Relaxed structures from a DFT study of these cases:
- Mo(CO)6 adsorbed on a full inhibitor layer of CF3COOH (bound by CF3COOH + NH2* → C2O2F3* + NH3; 3.4 per nm²) on amorphous Si3N4 with 4.3 NH2 and 4.3 NH per nm²
- the reaction [C2F3O2]* + Mo(CO)6 → [C2F3O2]Mo(CO)5* + CO at a full inhibitor layer of CF3COOH (bound by CF3COOH + NH2* → C2O2F3* + NH3; 3.4 per nm²) on amorphous Si3N4 with 4.3 NH2 and 4.3 NH per nm²
- the reaction Mo(CO)6 → Mo(CO)5* + CO at a full inhibitor layer of CF3COOH (bound by CF3COOH + NH2* → C2O2F3* + NH3; 3.4 per nm²) on amorphous Si3N4 with 4.3 NH2 and 4.3 NH per nm²
- the reaction Mo(CO)6 → MoC6O6(NH2)* (in which the surface's Si-N bond parts, with what it took from the surface in brackets) at a full inhibitor layer of CF3COOH (bound by CF3COOH + NH2* → C2O2F3* + NH3; 3.4 per nm²) on amorphous Si3N4 with 4.3 NH2 and 4.3 NH per nm²
- Mo(CO)6 adsorbed on a full inhibitor layer of CF3COOH (bound by CF3COOH + NH2* → C2O2F3* + NH3; 3.4 per nm²), less one molecule per cell, on amorphous Si3N4 with 4.3 NH2 and 4.3 NH per nm²
- the reaction Mo(CO)6 → Mo(CO)5* + CO at a full inhibitor layer of CF3COOH (bound by CF3COOH + NH2* → C2O2F3* + NH3; 3.4 per nm²), less one molecule per cell, on amorphous Si3N4 with 4.3 NH2 and 4.3 NH per nm²
- the reaction [C2F3O2]* + Mo(CO)6 → [C2F3O2]Mo(CO)5* + CO at a full inhibitor layer of CF3COOH (bound by CF3COOH + NH2* → C2O2F3* + NH3; 3.4 per nm²), less one molecule per cell, on amorphous Si3N4 with 4.3 NH2 and 4.3 NH per nm²
- the reaction Mo(CO)6 → MoC6O6(NH2)* (in which the surface's Si-N bond parts, with what it took from the surface in brackets) at a full inhibitor layer of CF3COOH (bound by CF3COOH + NH2* → C2O2F3* + NH3; 3.4 per nm²), less one molecule per cell, on amorphous Si3N4 with 4.3 NH2 and 4.3 NH per nm²

They can include metastable forms and reference structures, such as a clean host or a free molecule. Learned potentials proposed many of the starting structures, and made any amorphous part.

A slab (C8F12H20N42O8Si31), relaxed in r2SCAN+rVV10 with the first 39 atoms held:
121
Lattice="10.7284 0 0 0.5929 10.8538 0 0 0 25" pbc="T T F"
H 2.188 4.547 6
H 5.754 2.33 6.18
H 10.494 4.261 6.169
H 3.997 7.335 6.398
H 6.981 8.052 6.418
H 3.483 2.948 6.589
H 6.258 10.457 6.727
H 5.228 4.859 6.786
Si 1.007 4.577 6.898
H 1.956 8.568 7.009
H 10.335 1.802 7.179
N 3.734 6.919 7.282
Si 5.192 1.868 7.478
N 3.711 2.662 7.536
N 8.811 6.255 7.483
H 2.967 10.382 7.474
N 5.474 0.144 7.553
H 8.732 0.884 7.606
H 11.187 8.916 7.608
N 0.959 6.191 7.706
Si 7.428 7.49 7.714
N 8.138 0.096 7.828
Si 4.791 5.75 7.882
Si 2.231 7.385 7.867
N 10.335 8.554 8.019
N 1.193 3.546 8.275
Si 10.277 6.88 8.401
N 3.258 10.443 8.433
Si 10.619 2.415 8.501
N 6.178 6.616 8.522
Si 6.697 0.455 8.707
N 6.376 2.136 8.839
Si 2.889 3.427 8.774
Si 9.291 9.658 8.783
Si 8.696 4.95 8.914
N 7.897 8.588 8.904
N 9.094 3.269 8.985
N 3.942 4.813 9.137
N 2.371 7.853 9.543
Si 2.262 0.798 9.612
N 0.542 1.145 9.564
Si 3.477 9.263 9.638
Si 7.488 3.033 9.843
N 9.801 5.959 9.788
N 7.272 4.741 9.891
N 3.088 2.266 9.989
N 4.975 8.645 10.03
Si 6.634 8.917 10.033
Si 6.418 6.2 10.213
N 7.108 10.528 10.338
N 9.648 10.525 10.307
Si 3.936 5.093 10.831
N 3.41 10.565 10.808
Si 10.524 0.269 10.899
Si 1.962 7.077 11.107
N 7.044 7.584 11.076
N 5.008 6.296 11.238
N 2.305 5.345 11.273
N 7.742 2.468 11.479
Si 10.032 5.754 11.456
Si 8.435 10.311 11.498
Si 3.672 2.452 11.603
Si 4.69 7.948 11.641
N 0.961 9.683 11.609
N 4.658 3.801 11.654
N 11.108 7.057 11.749
N 10.524 4.112 11.814
N 3.025 8 12.149
N 4.746 1.253 12.157
N 10.476 1.369 12.27
Si 9.406 2.782 12.325
Si 1.444 4.223 12.289
N 8.957 8.839 12.348
Si 4.37 10.704 12.257
Si 10.639 8.572 12.435
Si 6.442 1.685 12.488
N 2.218 2.697 12.538
N 8.729 6.018 12.526
Si 7.936 7.488 12.494
H 4.877 4.116 12.598
N 5.27 9.281 12.612
N 7.402 0.351 12.88
Si 2.126 9.368 12.858
Si 1.279 1.389 13.175
H 8.534 5.292 13.219
N 2.93 10.844 13.31
H 5.481 9.162 13.595
H 7.858 10.648 13.712
O 6.229 2.566 13.941
N 8.991 3.327 13.874
O 1.376 4.871 13.879
O 7.02 7.626 13.909
N 0.846 8.819 13.873
O 3.585 5.259 14.188
H 8.235 2.973 14.434
H 9.737 3.669 14.463
C 2.45 5.196 14.578
O 0.759 1.737 14.736
H 0.923 8.199 14.663
C 6.8 6.757 14.896
O 5.432 0.73 15.005
C 5.778 1.879 14.998
O 7.175 5.627 14.97
F 4.806 7.908 15.479
C 1.562 2.053 15.746
O 2.704 2.412 15.677
C 2.067 5.568 16.032
C 5.965 7.447 16
F 1.715 6.874 16.069
F 5.222 3.888 16.154
C 5.85 2.728 16.285
F 7.155 2.973 16.542
F 1.015 4.86 16.464
F 6.636 8.498 16.488
F 3.074 5.392 16.863
F 10.324 2.437 17.034
F 5.687 6.616 16.985
C 0.812 1.878 17.086
F 0.659 0.569 17.333
F 5.343 2.065 17.313
F 1.493 2.424 18.084

A slab (C14F12H20MoN42O14Si31), relaxed in r2SCAN+rVV10 with the first 39 atoms held:
134
Lattice="10.7284 0 0 0.5929 10.8538 0 0 0 30" pbc="T T F"
H 2.188 4.547 6
H 5.754 2.33 6.18
H 10.494 4.261 6.169
H 3.997 7.335 6.398
H 6.981 8.052 6.417
H 3.483 2.948 6.589
H 6.258 10.457 6.727
H 5.228 4.859 6.786
Si 1.007 4.577 6.898
H 1.956 8.568 7.009
H 10.335 1.802 7.178
N 3.734 6.919 7.282
Si 5.192 1.868 7.478
N 3.711 2.662 7.536
N 8.811 6.255 7.483
H 2.967 10.382 7.474
N 5.474 0.144 7.553
H 8.732 0.884 7.606
H 11.187 8.916 7.608
N 0.959 6.191 7.706
Si 7.428 7.49 7.714
N 8.138 0.096 7.828
Si 4.791 5.75 7.882
Si 2.231 7.385 7.867
N 10.335 8.554 8.019
N 1.193 3.546 8.275
Si 10.277 6.88 8.401
N 3.258 10.443 8.433
Si 10.619 2.415 8.501
N 6.178 6.616 8.522
Si 6.697 0.455 8.707
N 6.376 2.136 8.839
Si 2.889 3.427 8.774
Si 9.291 9.658 8.783
Si 8.696 4.95 8.914
N 7.897 8.588 8.904
N 9.094 3.269 8.985
N 3.942 4.813 9.137
N 2.371 7.853 9.543
Si 2.24 0.799 9.615
N 0.529 1.127 9.595
Si 3.466 9.267 9.633
Si 7.488 3.035 9.841
N 9.804 5.967 9.793
N 7.269 4.743 9.882
N 3.074 2.266 9.994
N 4.971 8.678 10.009
Si 6.629 8.924 10.017
Si 6.396 6.189 10.204
N 7.137 10.531 10.316
N 9.722 10.456 10.329
Si 3.92 5.097 10.827
N 3.342 10.549 10.82
Si 10.545 0.249 11.002
Si 1.972 7.096 11.116
N 6.962 7.589 11.079
N 4.979 6.305 11.209
N 2.296 5.368 11.272
N 7.759 2.473 11.467
Si 10.034 5.764 11.463
Si 8.441 10.296 11.472
Si 3.686 2.475 11.598
N 4.673 3.82 11.637
Si 4.729 7.959 11.62
N 10.544 4.142 11.845
N 0.393 7.074 11.769
N 0.868 9.706 12.039
N 4.781 1.266 12.081
N 3.043 8.03 12.125
N 8.88 8.806 12.237
Si 4.393 10.742 12.229
N 10.505 1.42 12.285
Si 9.414 2.813 12.33
Si 1.463 4.261 12.323
Si 6.468 1.678 12.474
N 8.703 6.021 12.497
Si 7.879 7.474 12.482
Si 10.507 8.486 12.512
N 2.251 2.742 12.564
H 4.899 4.141 12.578
N 5.261 9.309 12.595
N 7.417 0.332 12.843
Si 2.274 9.383 12.968
Si 1.311 1.44 13.202
H 8.521 5.286 13.187
N 2.409 0.082 13.297
H 5.599 9.239 13.546
H 7.99 10.699 13.729
N 8.942 3.379 13.85
O 6.25 2.5 13.946
O 1.45 4.915 13.909
O 7.045 7.67 13.92
O 3.678 5.27 14.054
O 10.511 8.242 14.166
H 8.162 3.027 14.379
H 9.667 3.695 14.478
C 2.576 5.234 14.533
O 6.562 5.552 14.555
N 1.849 8.897 14.615
O 0.689 1.783 14.724
C 6.566 6.728 14.742
O 5.309 0.68 14.919
C 5.78 1.779 14.981
C 0.663 8.543 15.127
H 2.539 9.143 15.315
F 4.903 8.193 15.503
O 8.146 0.051 15.8
C 1.393 2.193 15.783
O 2.58 2.312 15.838
C 2.365 5.604 16.021
C 5.935 7.435 15.963
F 2.824 6.842 16.229
C 5.983 2.534 16.313
F 5.268 3.651 16.337
F 1.074 5.556 16.346
O 8.869 6.282 16.328
C 9.44 10.137 16.298
F 7.285 2.866 16.438
F 10.295 3.519 16.518
F 6.786 8.27 16.557
C 9.426 7.219 16.691
F 3.037 4.791 16.819
F 5.481 6.568 16.843
C 0.425 2.571 16.943
Mo 10.634 8.773 17.195
F 10.411 1.533 17.33
F 5.643 1.766 17.333
C 1.502 9.99 17.453
O 2.5 10.563 17.498
F 1.1 3.033 17.978
C 0.987 7.454 18.348
C 9.695 9.292 18.923
O 1.553 6.763 19.06
O 9.139 9.63 19.865

A slab (C8F12H20N42O8Si31), relaxed in r2SCAN+rVV10 with the first 39 atoms held:
121
Lattice="10.7284 0 0 0.5929 10.8538 0 0 0 25" pbc="T T F"
H 2.188 4.547 6
H 5.754 2.33 6.18
H 10.494 4.261 6.169
H 3.997 7.335 6.398
H 6.981 8.052 6.418
H 3.483 2.948 6.589
H 6.258 10.457 6.727
H 5.228 4.859 6.786
Si 1.007 4.577 6.898
H 1.956 8.568 7.009
H 10.335 1.802 7.179
N 3.734 6.919 7.282
Si 5.192 1.868 7.478
N 3.711 2.662 7.536
N 8.811 6.255 7.483
H 2.967 10.382 7.474
N 5.474 0.144 7.553
H 8.732 0.884 7.606
H 11.187 8.916 7.608
N 0.959 6.191 7.706
Si 7.428 7.49 7.714
N 8.138 0.096 7.828
Si 4.791 5.75 7.882
Si 2.231 7.385 7.867
N 10.335 8.554 8.019
N 1.193 3.546 8.275
Si 10.277 6.88 8.401
N 3.258 10.443 8.433
Si 10.619 2.415 8.501
N 6.178 6.616 8.522
Si 6.697 0.455 8.707
N 6.376 2.136 8.839
Si 2.889 3.427 8.774
Si 9.291 9.658 8.783
Si 8.696 4.95 8.914
N 7.897 8.588 8.904
N 9.094 3.269 8.985
N 3.942 4.813 9.137
N 2.371 7.853 9.543
Si 2.263 0.798 9.612
N 0.542 1.138 9.562
Si 3.479 9.264 9.638
Si 7.499 3.031 9.827
N 9.802 5.958 9.787
N 7.269 4.738 9.882
N 3.09 2.262 9.99
N 4.976 8.646 10.039
Si 6.637 8.917 10.038
Si 6.418 6.195 10.214
N 7.102 10.53 10.348
N 9.642 10.522 10.314
Si 3.926 5.094 10.826
N 3.413 10.566 10.808
Si 10.53 0.249 10.895
Si 1.945 7.08 11.108
N 7.047 7.581 11.073
N 5.004 6.293 11.234
N 2.291 5.343 11.269
N 7.778 2.447 11.439
Si 10.018 5.748 11.455
Si 8.426 10.338 11.518
Si 3.667 2.451 11.611
N 4.65 3.799 11.631
Si 4.679 7.939 11.645
N 0.962 9.661 11.606
N 10.507 4.108 11.823
N 11.091 7.054 11.761
N 4.744 1.258 12.199
N 3.017 7.989 12.155
N 10.489 1.345 12.266
Si 9.423 2.755 12.31
Si 1.434 4.219 12.288
Si 4.37 10.699 12.26
N 8.945 8.861 12.365
Si 6.445 1.738 12.466
N 2.208 2.694 12.533
N 8.686 5.997 12.495
Si 7.934 7.496 12.488
Si 10.625 8.573 12.45
H 4.905 4.113 12.565
N 5.263 9.268 12.628
N 7.392 0.402 12.903
Si 2.121 9.357 12.866
Si 1.285 1.377 13.178
H 8.568 5.341 13.262
N 2.935 10.83 13.311
H 5.406 9.109 13.619
O 6.258 2.871 13.709
H 7.849 10.729 13.755
N 9.045 3.195 13.923
O 1.349 4.901 13.86
O 6.997 7.565 13.896
N 0.836 8.832 13.881
O 3.562 5.262 14.15
H 9.794 3.68 14.403
H 8.718 2.461 14.539
C 2.417 5.337 14.506
O 0.8 1.759 14.742
H 0.843 8.285 14.727
C 6.207 2.557 14.994
C 7.577 7.522 15.094
F 6.42 4.945 15.192
O 8.738 7.329 15.317
O 6.164 1.454 15.462
O 2.843 2.274 15.576
C 1.663 2.119 15.693
C 6.283 3.812 15.901
C 2.049 5.998 15.857
F 5.316 7.519 15.878
F 0.737 6.217 15.979
F 2.674 7.178 15.962
C 6.562 7.871 16.203
F 6.581 9.211 16.351
F 7.351 3.698 16.701
F 5.196 3.917 16.654
F 10.753 3.386 16.819
F 2.448 5.216 16.861
C 0.894 2.371 17.008
F 0.193 1.289 17.361
F 6.89 7.304 17.352
F 1.716 2.691 17.992

A slab (C14F12H20MoN42O14Si31), relaxed in r2SCAN+rVV10 with the first 39 atoms held:
134
Lattice="10.7284 0 0 0.5929 10.8538 0 0 0 30" pbc="T T F"
H 2.188 4.547 6
H 5.754 2.33 6.18
H 10.494 4.261 6.169
H 3.997 7.335 6.398
H 6.981 8.052 6.418
H 3.483 2.948 6.589
H 6.258 10.457 6.727
H 5.228 4.859 6.786
Si 1.007 4.577 6.898
H 1.956 8.568 7.009
H 10.335 1.802 7.178
N 3.734 6.919 7.282
Si 5.192 1.868 7.478
N 3.711 2.662 7.536
N 8.811 6.255 7.483
H 2.967 10.382 7.474
N 5.474 0.144 7.553
H 8.732 0.884 7.606
H 11.187 8.916 7.608
N 0.959 6.191 7.706
Si 7.428 7.49 7.714
N 8.138 0.096 7.828
Si 4.791 5.75 7.882
Si 2.231 7.385 7.867
N 10.335 8.554 8.019
N 1.193 3.546 8.275
Si 10.277 6.88 8.401
N 3.258 10.443 8.433
Si 10.619 2.415 8.501
N 6.178 6.616 8.522
Si 6.697 0.455 8.707
N 6.376 2.136 8.839
Si 2.889 3.427 8.774
Si 9.291 9.658 8.783
Si 8.696 4.95 8.914
N 7.897 8.588 8.904
N 9.094 3.269 8.985
N 3.942 4.813 9.137
N 2.371 7.853 9.543
Si 2.26 0.796 9.614
N 0.541 1.14 9.565
Si 3.477 9.264 9.642
Si 7.493 3.033 9.831
N 9.807 5.957 9.782
N 7.269 4.74 9.881
N 3.079 2.267 9.993
N 4.977 8.65 10.041
Si 6.635 8.92 10.037
Si 6.419 6.199 10.216
N 7.111 10.531 10.344
N 9.651 10.521 10.312
Si 3.935 5.092 10.827
N 3.412 10.567 10.811
Si 10.53 0.256 10.903
Si 1.957 7.08 11.111
N 7.036 7.589 11.085
N 5.007 6.293 11.237
N 2.307 5.346 11.281
Si 10.032 5.75 11.446
N 7.761 2.451 11.453
Si 8.436 10.318 11.508
Si 3.671 2.451 11.603
N 4.663 3.794 11.632
Si 4.689 7.944 11.649
N 0.963 9.678 11.634
N 10.532 4.111 11.811
N 11.103 7.054 11.762
N 3.024 7.997 12.146
N 4.745 1.251 12.162
N 10.483 1.368 12.266
Si 9.415 2.781 12.302
Si 1.447 4.229 12.299
N 8.959 8.846 12.348
Si 4.369 10.698 12.265
Si 6.442 1.702 12.458
N 8.685 5.98 12.46
Si 7.949 7.483 12.486
Si 10.636 8.57 12.46
N 2.225 2.699 12.56
H 4.899 4.112 12.57
N 5.269 9.272 12.637
N 7.391 0.369 12.894
Si 2.131 9.35 12.886
Si 1.285 1.386 13.177
H 8.579 5.295 13.21
N 2.926 10.845 13.317
H 5.395 9.115 13.633
H 7.825 10.67 13.725
O 6.265 2.716 13.817
N 8.996 3.343 13.858
O 1.373 4.891 13.882
N 0.843 8.817 13.899
O 7.098 7.564 13.956
O 3.605 4.947 14.229
H 8.355 2.838 14.447
H 9.777 3.666 14.414
C 2.468 5.066 14.602
O 0.746 1.849 14.708
H 0.883 8.182 14.683
C 5.701 2.249 14.93
O 5.229 1.158 15.092
O 9.014 7.41 15.146
C 7.836 7.616 15.068
O 3.663 8.255 15.163
F 6.087 4.496 15.694
C 0.764 1.295 15.899
F 6.434 9.269 15.937
F 9.17 0.896 15.994
C 5.803 3.259 16.097
C 2.116 5.393 16.069
F 1.182 6.353 16.14
C 3.428 8.867 16.117
C 6.981 8.075 16.265
O 1.678 0.669 16.372
F 5.994 7.216 16.521
C 10.161 1.533 16.645
F 1.612 4.284 16.645
F 9.862 2.838 16.679
F 3.181 5.777 16.75
F 4.671 3.272 16.795
F 6.8 2.847 16.9
F 7.717 8.232 17.348
O 10.783 8.541 17.815
C 1.088 9.033 17.773
Mo 2.948 9.877 17.787
F 10.216 1.078 17.886
C 4.813 10.734 17.959
O 5.261 0.313 18.144
C 3.598 8.351 18.828
O 3.984 7.442 19.42
C 2.409 10.837 19.537
O 1.521 0.454 20.534
O 6.979 0.783 23.038
C 7.105 1.02 24.131

A slab (C13F12H20MoN42O13Si31), relaxed in r2SCAN+rVV10 with the first 39 atoms held:
132
Lattice="10.7284 0 0 0.5929 10.8538 0 0 0 30" pbc="T T F"
H 2.188 4.547 6
H 5.754 2.33 6.18
H 10.494 4.261 6.169
H 3.997 7.335 6.398
H 6.981 8.052 6.417
H 3.483 2.948 6.589
H 6.258 10.457 6.727
H 5.228 4.859 6.786
Si 1.007 4.577 6.898
H 1.956 8.568 7.009
H 10.335 1.802 7.178
N 3.734 6.919 7.282
Si 5.192 1.868 7.478
N 3.711 2.662 7.536
N 8.811 6.255 7.483
H 2.967 10.382 7.474
N 5.474 0.144 7.553
H 8.732 0.884 7.606
H 11.187 8.916 7.608
N 0.959 6.191 7.706
Si 7.428 7.49 7.714
N 8.138 0.096 7.828
Si 4.791 5.75 7.882
Si 2.231 7.385 7.867
N 10.335 8.554 8.019
N 1.193 3.546 8.275
Si 10.277 6.88 8.401
N 3.258 10.443 8.433
Si 10.619 2.415 8.501
N 6.178 6.616 8.522
Si 6.697 0.455 8.707
N 6.376 2.136 8.839
Si 2.889 3.427 8.774
Si 9.291 9.658 8.783
Si 8.696 4.95 8.914
N 7.897 8.588 8.904
N 9.094 3.269 8.985
N 3.942 4.813 9.137
N 2.371 7.853 9.543
Si 2.26 0.796 9.614
N 0.541 1.14 9.565
Si 3.477 9.264 9.642
Si 7.493 3.033 9.831
N 9.807 5.957 9.782
N 7.269 4.74 9.881
N 3.079 2.267 9.993
N 4.976 8.65 10.041
Si 6.635 8.92 10.037
Si 6.419 6.199 10.216
N 7.111 10.531 10.344
N 9.651 10.521 10.312
Si 3.935 5.092 10.827
N 3.412 10.567 10.811
Si 10.53 0.256 10.903
Si 1.957 7.08 11.111
N 7.036 7.589 11.085
N 5.007 6.293 11.237
N 2.307 5.346 11.281
Si 10.032 5.75 11.446
N 7.761 2.451 11.453
Si 8.436 10.318 11.508
Si 3.671 2.45 11.603
N 4.663 3.794 11.632
Si 4.689 7.944 11.649
N 0.963 9.678 11.634
N 10.532 4.111 11.811
N 11.103 7.054 11.762
N 3.024 7.997 12.146
N 4.745 1.251 12.163
N 10.483 1.368 12.266
Si 9.415 2.781 12.302
Si 1.447 4.229 12.299
N 8.959 8.846 12.348
Si 4.369 10.698 12.265
Si 6.442 1.701 12.458
N 8.685 5.98 12.46
Si 7.949 7.483 12.486
Si 10.636 8.569 12.46
N 2.225 2.699 12.56
H 4.899 4.112 12.57
N 5.269 9.272 12.637
N 7.391 0.369 12.894
Si 2.131 9.35 12.886
Si 1.285 1.386 13.177
H 8.579 5.295 13.209
N 2.926 10.845 13.318
H 5.395 9.115 13.633
H 7.825 10.669 13.725
O 6.264 2.715 13.818
N 8.995 3.343 13.858
O 1.373 4.891 13.882
N 0.843 8.817 13.899
O 7.097 7.564 13.955
O 3.606 4.947 14.228
H 8.354 2.838 14.447
H 9.776 3.666 14.414
C 2.469 5.065 14.601
O 0.746 1.85 14.708
H 0.883 8.182 14.683
C 5.705 2.244 14.931
O 5.239 1.151 15.092
O 9.013 7.407 15.146
C 7.834 7.613 15.069
O 3.662 8.257 15.161
F 6.087 4.49 15.698
C 0.765 1.298 15.899
F 6.433 9.263 15.943
F 9.172 0.896 15.999
C 5.801 3.253 16.099
C 2.117 5.393 16.069
F 1.182 6.351 16.141
C 3.426 8.871 16.113
C 6.978 8.067 16.266
O 1.68 0.674 16.372
F 5.989 7.209 16.516
C 10.162 1.537 16.647
F 1.616 4.282 16.645
F 9.862 2.841 16.677
F 3.182 5.778 16.749
F 4.665 3.266 16.791
F 6.793 2.842 16.908
F 7.712 8.216 17.352
O 10.776 8.547 17.797
C 1.085 9.031 17.763
Mo 2.944 9.877 17.784
F 10.22 1.086 17.889
C 4.812 10.725 17.965
O 5.259 0.305 18.154
C 3.587 8.348 18.826
O 3.972 7.434 19.413
C 2.405 10.832 19.538
O 1.515 0.444 20.536

A slab (C12F9H22MoN43O12Si31), relaxed in r2SCAN+rVV10 with the first 39 atoms held:
130
Lattice="10.7284 0 0 0.5929 10.8538 0 0 0 27.5" pbc="T T F"
H 2.188 4.547 6
H 5.754 2.33 6.18
H 10.494 4.261 6.169
H 3.997 7.335 6.398
H 6.981 8.052 6.417
H 3.483 2.948 6.589
H 6.258 10.457 6.727
H 5.228 4.859 6.786
Si 1.007 4.577 6.898
H 1.956 8.568 7.009
H 10.335 1.802 7.178
N 3.734 6.919 7.282
Si 5.192 1.868 7.478
N 3.711 2.662 7.536
N 8.811 6.255 7.483
H 2.967 10.382 7.474
N 5.474 0.144 7.553
H 8.732 0.884 7.605
H 11.187 8.916 7.608
N 0.959 6.191 7.706
Si 7.428 7.49 7.714
N 8.138 0.096 7.828
Si 4.791 5.75 7.882
Si 2.231 7.385 7.867
N 10.335 8.554 8.019
N 1.193 3.546 8.275
Si 10.277 6.88 8.401
N 3.258 10.443 8.433
Si 10.619 2.415 8.501
N 6.178 6.616 8.522
Si 6.697 0.455 8.707
N 6.376 2.136 8.839
Si 2.889 3.427 8.774
Si 9.291 9.658 8.783
Si 8.696 4.95 8.914
N 7.897 8.588 8.904
N 9.094 3.269 8.985
N 3.942 4.813 9.137
N 2.371 7.853 9.543
Si 2.262 0.797 9.612
N 0.541 1.137 9.558
Si 3.481 9.264 9.635
Si 7.498 3.026 9.849
N 9.801 5.96 9.79
N 7.275 4.739 9.895
N 3.084 2.261 9.99
N 4.977 8.641 10.03
Si 6.638 8.917 10.036
Si 6.419 6.195 10.212
N 7.1 10.529 10.341
N 9.642 10.522 10.313
Si 3.929 5.097 10.826
N 3.417 10.564 10.808
Si 10.527 0.257 10.891
Si 1.952 7.081 11.106
N 7.052 7.578 11.073
N 5.009 6.294 11.243
N 2.298 5.35 11.277
N 7.794 2.457 11.467
Si 10.029 5.757 11.459
Si 8.419 10.348 11.509
Si 3.684 2.444 11.604
N 4.654 3.795 11.597
Si 4.681 7.944 11.635
N 0.961 9.673 11.607
N 10.518 4.118 11.828
N 11.099 7.062 11.753
N 4.747 1.256 12.215
N 3.021 7.993 12.152
N 10.499 1.356 12.26
Si 9.425 2.761 12.298
Si 1.445 4.222 12.29
Si 4.379 10.705 12.257
Si 10.63 8.579 12.441
N 8.947 8.863 12.365
N 2.221 2.699 12.54
H 5.02 4.056 12.508
N 8.738 6.036 12.548
Si 7.938 7.506 12.491
Si 6.451 1.772 12.58
N 5.27 9.27 12.61
N 7.396 0.386 12.898
Si 2.126 9.363 12.856
Si 1.292 1.38 13.163
H 8.486 5.303 13.206
N 2.934 10.833 13.308
H 5.461 9.147 13.596
H 7.904 10.687 13.739
N 6.184 2.783 13.908
N 9.03 3.217 13.9
O 1.372 4.86 13.889
O 7.039 7.645 13.936
N 0.845 8.822 13.877
H 6.773 3.556 14.171
O 3.587 5.158 14.252
H 5.278 2.81 14.353
H 9.779 3.648 14.427
H 8.559 2.547 14.493
C 2.442 5.116 14.615
O 0.791 1.702 14.748
O 6.82 5.518 14.681
H 0.912 8.208 14.674
C 6.658 6.699 14.778
O 4.964 0.104 15.299
F 4.792 7.924 15.577
O 2.769 2.282 15.689
C 1.622 1.933 15.751
C 5.929 7.326 15.987
C 2.049 5.428 16.079
C 5.495 0.498 16.235
F 1.716 6.734 16.177
F 0.984 4.713 16.474
F 6.701 8.267 16.557
O 9.422 10.029 16.598
O 7.873 3.666 16.769
F 3.052 5.192 16.907
F 5.629 6.416 16.893
C 0.922 1.654 17.101
F 10.389 2.113 17.108
C 7.392 2.691 17.12
C 8.629 10.68 17.102
F 0.881 0.327 17.302
Mo 6.554 0.991 17.91
F 1.581 2.213 18.105
C 5.051 2.213 18.625
C 6.301 10.226 18.85
O 4.249 2.923 19.013
O 5.82 9.34 19.386
C 7.707 1.305 19.586
O 8.366 1.455 20.505

A slab (C12F9H22MoN43O12Si31), relaxed in r2SCAN+rVV10 with the first 39 atoms held:
130
Lattice="10.7284 0 0 0.5929 10.8538 0 0 0 27.5" pbc="T T F"
H 2.188 4.547 6
H 5.754 2.33 6.18
H 10.494 4.261 6.169
H 3.997 7.335 6.398
H 6.981 8.052 6.417
H 3.483 2.948 6.589
H 6.258 10.457 6.727
H 5.228 4.859 6.786
Si 1.007 4.577 6.898
H 1.956 8.568 7.009
H 10.335 1.802 7.178
N 3.734 6.919 7.282
Si 5.192 1.868 7.478
N 3.711 2.662 7.536
N 8.811 6.255 7.483
H 2.967 10.382 7.474
N 5.474 0.144 7.553
H 8.732 0.884 7.605
H 11.187 8.916 7.608
N 0.959 6.191 7.706
Si 7.428 7.49 7.714
N 8.138 0.096 7.828
Si 4.791 5.75 7.882
Si 2.231 7.385 7.867
N 10.335 8.554 8.019
N 1.193 3.546 8.275
Si 10.277 6.88 8.401
N 3.258 10.443 8.433
Si 10.619 2.415 8.501
N 6.178 6.616 8.522
Si 6.697 0.455 8.707
N 6.376 2.136 8.839
Si 2.889 3.427 8.774
Si 9.291 9.658 8.783
Si 8.696 4.95 8.914
N 7.897 8.588 8.904
N 9.094 3.269 8.985
N 3.942 4.813 9.137
N 2.371 7.853 9.543
Si 2.264 0.796 9.614
N 0.541 1.139 9.561
Si 3.482 9.264 9.637
Si 7.498 3.026 9.849
N 9.802 5.959 9.789
N 7.274 4.739 9.894
N 3.088 2.259 9.989
N 4.976 8.64 10.036
Si 6.637 8.916 10.036
Si 6.416 6.194 10.211
N 7.097 10.528 10.342
N 9.639 10.524 10.314
Si 3.929 5.096 10.825
N 3.422 10.565 10.811
Si 10.525 0.257 10.892
Si 1.951 7.082 11.103
N 7.048 7.577 11.072
N 5.007 6.293 11.242
N 2.296 5.349 11.269
N 7.795 2.458 11.467
Si 10.031 5.754 11.455
Si 8.415 10.348 11.511
Si 3.687 2.442 11.603
N 4.656 3.793 11.593
Si 4.68 7.941 11.641
N 0.96 9.669 11.598
N 10.52 4.114 11.821
N 11.098 7.062 11.751
N 4.748 1.257 12.226
N 3.017 7.993 12.154
N 10.5 1.353 12.267
Si 9.426 2.76 12.298
Si 1.446 4.219 12.28
Si 4.381 10.703 12.266
Si 10.623 8.58 12.432
N 8.941 8.859 12.36
N 2.223 2.7 12.533
H 5.025 4.056 12.503
N 8.736 6.028 12.537
Si 7.934 7.497 12.487
Si 6.455 1.777 12.587
N 5.267 9.262 12.625
N 7.397 0.389 12.9
Si 2.121 9.366 12.852
Si 1.295 1.384 13.165
H 8.493 5.302 13.207
N 2.929 10.833 13.309
H 5.452 9.13 13.612
H 7.932 10.703 13.753
N 6.181 2.799 13.909
N 9.037 3.217 13.901
O 1.373 4.909 13.859
O 7.048 7.596 13.937
N 0.832 8.838 13.871
H 6.807 3.529 14.215
O 3.58 5.317 14.163
H 5.274 2.828 14.349
H 9.779 3.694 14.397
H 8.651 2.51 14.513
C 2.427 5.37 14.5
O 0.823 1.778 14.745
H 0.871 8.264 14.697
O 7.169 5.561 14.933
C 6.986 6.744 14.949
O 5.339 10.744 15.422
O 2.862 2.295 15.589
C 1.679 2.118 15.693
C 2.035 6.024 15.848
F 0.726 6.312 15.921
F 2.715 7.162 16.019
O 8.57 0.915 16.096
C 6.627 7.501 16.245
F 5.372 7.969 16.17
C 5.129 0.362 16.393
F 7.452 8.555 16.401
C 7.691 1.09 16.81
O 5.182 4.112 16.84
F 10.648 3.154 16.905
F 2.331 5.197 16.854
C 0.936 2.283 17.039
C 5.502 3.092 17.232
F 6.732 6.723 17.308
F 0.431 1.109 17.438
Mo 6.038 1.247 17.991
F 1.753 2.731 17.982
C 7.084 10.289 18.839
C 4.33 1.227 19.151
O 7.315 9.293 19.346
C 7.133 2.206 19.45
O 3.402 1.163 19.809
O 7.769 2.749 20.225
